Computed properties of Ti2Ru3Sn (P-3m1)

Ti2Ru3Sn was modelled from Sc2Ru3Sn (P-3m1; itself a constructed crystal) by replacing Sc by Ti.

We optimised the atoms and lattice with plane-wave r2SCAN in our DFT code, keeping the symmetry. We then ran the hybrid HISS+SOC (our DFT code) on the result. For comparison we relaxed it with the hybrid HSE06 (our DFT code) and PBEsol (our DFT code).

Computing times, on virtual CPUs of a shared AMD EPYC server
Method | k-points | One run
r2SCAN (our DFT code) | 10×10×7 | 51 s on 1 CPU
r2SCAN (VASP) | 10×10×7 | not given
PBEsol (our DFT code) | 10×10×7 | 30 s on 1 CPU
r2SCAN-L (VASP) | 10×10×7 | not given
HISS+SOC (our DFT code) | 10×10×7 | 3.1 min on 16 CPUs
HSE06 (our DFT code) | 10×10×7 | 40 s on 8 CPUs
RPA@r2SCAN (VASP) | n/a | not given
One run is the wall time to compute the 6-atom cell from scratch, at fixed geometry with those k-points, plus any analysis of its bands, orbitals and charges, which differs between methods. The RPA's time for a cell covers about twenty starts of its program, on the primitive cell and several k-meshes, which count as one run.

HISS is a doubly range-separated hybrid on PBE, with exact exchange only at middle range.

The crystal is trigonal (P-3m1). Its primitive cell in POSCAR format:
Ti2Ru3Sn
1.0
4.3795 0 0
-2.1898 3.7928 0
0 0 5.4224
Ti Ru Sn
2 3 1
Direct
0.3333 0.6667 0.17
0.6667 0.3333 0.83
0 0 0
0.3333 0.6667 0.683
0.6667 0.3333 0.317
0 0 0.5

At 0 K, PBEsol finds no imaginary vibration at the zone centre. The RPA's numerical error is about 5 meV per atom in a crystal with a clear gap and 15 in one without, or at times three times that, so it doesn't resolve smaller differences. In RPA@r2SCAN (VASP), at the r2SCAN geometry, this crystal's formation energy from the elements is −0.718 eV/atom.

Property | Method and value
Band gap (eV) | r2SCAN gives 0.53, HSE06 gives 1.12, PBEsol gives 0.29, HISS+SOC gives 1.50
Formation energy (eV/atom) | r2SCAN gives −0.720, HSE06 gives −0.909, PBEsol gives −0.648
Volume per atom (Å³) | r2SCAN gives 15.01, HSE06 gives 14.81, PBEsol gives 14.77
Bulk modulus (GPa) | PBEsol gives 230
Harmonic-mean electron mass (m_e) | r2SCAN gives 0.767, HSE06 gives 0.717
Harmonic-mean hole mass (m_e) | r2SCAN gives 0.29, HSE06 gives 0.32
Shear modulus (GPa) | PBEsol gives 120
Debye temperature from elasticity (K) | PBEsol gives 475
Highest TO phonon at Γ (cm⁻¹) | PBEsol gives 264

In r2SCAN the gap is indirect; the conduction edge is mainly Ti d.